Relaxed structures: I4/mcm CuAl2(110) on P63/mmc Mg(0001)

3 cells of CuAl2(110) on 7 of Mg(0001), with [1-1-3] along [5-4-10]; the film is strained by +0.2% and −1.9% in the plane and +0.8% along its normal. The learned potential PET-MAD placed the film on the substrate, for up to three pairs of terminations. DFT then relaxed up to 6 Å on each side of the interface, with the rest of the substrate held and the rest of the film rigid, and the same atoms of each slab alone.

The interface (36 Al, 18 Cu and 35 Mg atoms), relaxed in r2SCAN+rVV10:
89
Lattice="-1.5709 8.1625 0 -6.2835 -5.4417 0 0 0 38.4" pbc="T T F"
Mg -6.283 -1.814 7.438
Mg -3.142 -1.814 7.438
Mg -4.713 0.907 7.438
Mg -1.571 0.907 7.438
Mg -6.283 3.628 7.438
Mg -3.142 3.628 7.438
Mg -1.571 6.349 7.438
Mg -6.282 -3.629 10.054
Mg -4.711 -0.908 10.054
Mg -1.57 -0.908 10.054
Mg -6.282 1.813 10.054
Mg -3.14 1.813 10.054
Mg -4.711 4.534 10.054
Mg -1.57 4.534 10.054
Mg -6.284 -1.814 12.651
Mg -3.142 -1.814 12.651
Mg -4.713 0.907 12.651
Mg -1.571 0.907 12.651
Mg -6.284 3.628 12.651
Mg -3.142 3.628 12.651
Mg -1.571 6.349 12.651
Mg -4.699 -0.857 15.093
Mg -4.743 4.507 15.141
Mg -6.301 -3.621 15.169
Mg -1.539 -0.862 15.202
Mg -1.667 4.584 15.209
Mg -6.282 1.78 15.339
Mg -3.161 1.82 15.297
Mg -3.187 -1.888 17.516
Mg -6.212 -1.655 17.465
Mg -6.385 3.81 17.788
Mg -1.488 1.001 17.871
Mg -3.236 3.626 17.906
Mg -1.578 6.346 18.031
Mg -4.535 0.767 18.115
Al -2.373 -0.93 19.885
Al -0.952 3.522 19.917
Cu -4.785 -1.456 19.98
Al -5.529 2.588 20.048
Cu -4.744 4.897 20.045
Cu -6.375 0.339 20.291
Cu -1.609 7.702 20.321
Cu -1.651 1.284 20.519
Cu -3.235 3.052 20.5
Al -5.519 -3.638 21.095
Al -2.449 5.386 21.132
Al -4.02 0.723 21.222
Al -3.495 -1.941 22.396
Al -6.086 -0.999 22.453
Al -1.434 -0.163 22.531
Al -6.601 1.725 22.507
Al -4.576 3.517 22.54
Al -1.847 2.681 22.57
Al -5.557 -3.714 23.828
Al -2.433 5.352 23.845
Al -4.008 0.801 23.896
Cu -4.785 -1.457 24.626
Cu -6.365 0.35 24.643
Cu -1.635 1.265 24.638
Cu -4.78 4.905 24.628
Cu -1.637 7.618 24.633
Cu -3.218 3.08 24.651
Al -2.427 -1.002 25.45
Al -5.569 2.626 25.45
Al -0.857 3.533 25.45
Al -4.555 -2.844 26.773
Al -5.008 -0.061 26.773
Al -0.296 0.846 26.773
Al -2.984 1.691 26.773
Al -3.438 4.473 26.773
Al -1.413 6.226 26.773
Al -2.43 -1.002 28.164
Al -5.572 2.626 28.164
Al -0.859 3.533 28.164
Cu -4.787 -1.456 28.886
Cu -6.356 0.357 28.884
Cu -1.643 1.264 28.884
Cu -3.216 3.078 28.886
Cu -4.785 4.892 28.884
Cu -1.645 7.613 28.886
Al -5.572 -3.726 29.791
Al -4.002 0.809 29.791
Al -2.431 5.344 29.791
Al -3.47 -1.897 31.038
Al -6.118 -1.017 31.035
Al -1.405 -0.11 31.035
Al -6.612 1.731 31.038
Al -1.899 2.638 31.038
Al -4.547 3.518 31.035

The strained slab of I4/mcm CuAl2(110) alone (36 Al and 18 Cu atoms), relaxed in r2SCAN+rVV10:
54
Lattice="-1.5709 8.1625 0 -6.2835 -5.4417 0 0 0 25.6" pbc="T T F"
Al -2.428 -0.99 7.07
Al -5.569 2.638 7.07
Al -0.857 3.545 7.07
Cu -4.784 -1.443 7.634
Cu -6.355 0.371 7.644
Cu -1.642 1.278 7.644
Cu -3.213 3.091 7.634
Cu -4.784 4.905 7.644
Cu -1.642 7.626 7.634
Al -5.569 -3.71 8.402
Al -3.998 0.824 8.402
Al -2.428 5.359 8.402
Al -3.447 -1.882 9.768
Al -6.12 -1.005 9.768
Al -1.407 -0.098 9.768
Al -6.589 1.746 9.768
Al -1.876 2.653 9.768
Al -4.549 3.53 9.768
Al -5.569 -3.711 11.159
Al -3.998 0.824 11.159
Al -2.427 5.358 11.159
Cu -4.783 -1.444 11.917
Cu -6.354 0.37 11.921
Cu -1.642 1.277 11.921
Cu -3.212 3.091 11.917
Cu -4.784 4.904 11.921
Cu -1.641 7.626 11.917
Al -2.427 -0.991 12.731
Al -5.569 2.637 12.731
Al -0.856 3.544 12.731
Al -4.555 -2.833 14.055
Al -5.008 -0.05 14.055
Al -0.295 0.857 14.055
Al -2.984 1.702 14.055
Al -3.437 4.485 14.055
Al -1.413 6.237 14.055
Al -2.429 -0.991 15.445
Al -5.571 2.637 15.445
Al -0.859 3.544 15.445
Cu -4.787 -1.445 16.167
Cu -6.356 0.369 16.166
Cu -1.643 1.276 16.166
Cu -3.216 3.089 16.167
Cu -4.785 4.903 16.166
Cu -1.645 7.624 16.167
Al -5.572 -3.714 17.072
Al -4.001 0.82 17.072
Al -2.43 5.355 17.072
Al -3.47 -1.886 18.32
Al -6.118 -1.006 18.316
Al -1.405 -0.099 18.316
Al -6.611 1.742 18.32
Al -1.899 2.649 18.32
Al -4.547 3.529 18.316

The interface (36 Al, 18 Cu and 35 Mg atoms), relaxed in r2SCAN+rVV10:
89
Lattice="-1.5709 8.1625 0 -6.2835 -5.4417 0 0 0 38.4" pbc="T T F"
Mg -6.283 -1.814 7.355
Mg -3.142 -1.814 7.355
Mg -4.713 0.907 7.355
Mg -1.571 0.907 7.355
Mg -6.283 3.628 7.355
Mg -3.142 3.628 7.355
Mg -1.571 6.349 7.355
Mg -6.282 -3.629 9.971
Mg -4.711 -0.908 9.971
Mg -1.57 -0.908 9.971
Mg -6.282 1.813 9.971
Mg -3.14 1.813 9.971
Mg -4.711 4.534 9.971
Mg -1.57 4.534 9.971
Mg -6.284 -1.814 12.569
Mg -3.142 -1.814 12.569
Mg -4.713 0.907 12.569
Mg -1.571 0.907 12.569
Mg -6.284 3.628 12.569
Mg -3.142 3.628 12.569
Mg -1.571 6.349 12.569
Mg -6.292 -3.607 15.102
Mg -1.62 -0.901 15.138
Mg -6.31 1.851 15.093
Mg -3.181 1.856 15.065
Mg -1.558 4.561 15.107
Mg -4.702 -0.913 15.16
Mg -4.724 4.583 15.187
Mg -4.794 0.927 17.594
Mg -1.661 0.964 17.554
Mg -1.552 6.436 17.615
Mg -6.275 -1.847 17.669
Mg -6.245 3.596 17.697
Mg -3.047 3.645 17.669
Mg -3.138 -1.778 18.272
Al -3.434 1.141 19.989
Al -5.317 -3.325 20.094
Al -5.618 -0.527 20.072
Al -0.891 0.086 20.054
Al -4.366 3.837 20.062
Al -2.188 5.438 20.107
Al -1.525 2.922 21.242
Al -3.118 -1.615 21.261
Al -6.274 2.029 21.271
Cu -3.906 2.463 22.148
Cu -5.465 -2.042 22.207
Cu -7.037 -0.247 22.16
Cu -2.319 0.66 22.177
Cu -5.489 4.286 22.225
Cu -2.336 6.992 22.192
Al -3.12 4.724 22.949
Al -6.264 -4.331 22.968
Al -4.68 0.22 22.965
Al -4.125 -2.479 24.337
Al -6.82 -1.637 24.324
Al -2.096 -0.731 24.325
Al -7.272 1.139 24.323
Al -2.558 2.057 24.312
Al -5.248 2.881 24.321
Al -6.257 -4.331 25.683
Al -4.686 0.203 25.683
Al -3.115 4.738 25.683
Cu -5.473 -2.065 26.47
Cu -7.044 -0.25 26.471
Cu -2.331 0.657 26.471
Cu -3.902 2.47 26.47
Cu -5.473 4.284 26.471
Cu -2.332 7.005 26.47
Al -3.116 -1.611 27.239
Al -6.258 2.017 27.239
Al -1.545 2.924 27.239
Al -5.227 -3.442 28.574
Al -5.717 -0.688 28.573
Al -1.004 0.218 28.573
Al -3.656 1.093 28.574
Al -4.146 3.846 28.573
Al -2.085 5.628 28.574
Al -3.115 -1.61 29.961
Al -6.256 2.018 29.961
Al -1.544 2.925 29.961
Cu -5.471 -2.065 30.688
Cu -7.042 -0.251 30.692
Cu -2.329 0.656 30.692
Cu -3.9 2.47 30.688
Cu -5.471 4.284 30.692
Cu -2.329 7.005 30.688
Al -6.257 -4.33 31.138
Al -4.686 0.205 31.138
Al -3.115 4.74 31.138

The strained slab of I4/mcm CuAl2(110) alone (36 Al and 18 Cu atoms), relaxed in r2SCAN+rVV10:
54
Lattice="-1.5709 8.1625 0 -6.2835 -5.4417 0 0 0 25.6" pbc="T T F"
Al -5.229 -3.419 7.236
Al -5.72 -0.651 7.236
Al -1.008 0.256 7.236
Al -3.658 1.116 7.236
Al -4.149 3.884 7.236
Al -2.087 5.651 7.236
Al -3.118 -1.581 8.435
Al -6.26 2.046 8.435
Al -1.547 2.953 8.434
Cu -5.474 -2.035 9.403
Cu -7.045 -0.221 9.401
Cu -2.333 0.686 9.401
Cu -3.903 2.5 9.402
Cu -5.474 4.314 9.401
Cu -2.332 7.035 9.403
Al -6.26 -4.302 10.082
Al -4.689 0.233 10.082
Al -3.118 4.767 10.082
Al -4.131 -2.447 11.531
Al -6.815 -1.622 11.532
Al -2.102 -0.715 11.532
Al -7.273 1.181 11.531
Al -2.56 2.088 11.531
Al -5.244 2.912 11.532
Al -6.256 -4.302 12.867
Al -4.686 0.233 12.867
Al -3.115 4.767 12.867
Cu -5.473 -2.036 13.653
Cu -7.043 -0.221 13.655
Cu -2.33 0.686 13.655
Cu -3.902 2.499 13.653
Cu -5.472 4.314 13.655
Cu -2.331 7.034 13.653
Al -3.115 -1.581 14.423
Al -6.257 2.046 14.423
Al -1.545 2.954 14.423
Al -5.226 -3.412 15.757
Al -5.716 -0.659 15.757
Al -1.004 0.248 15.757
Al -3.655 1.123 15.757
Al -4.145 3.876 15.757
Al -2.084 5.657 15.757
Al -3.114 -1.58 17.145
Al -6.256 2.047 17.145
Al -1.543 2.954 17.145
Cu -5.471 -2.035 17.872
Cu -7.041 -0.222 17.876
Cu -2.329 0.685 17.876
Cu -3.9 2.5 17.872
Cu -5.471 4.313 17.876
Cu -2.329 7.034 17.872
Al -6.257 -4.3 18.322
Al -4.686 0.234 18.322
Al -3.115 4.769 18.322
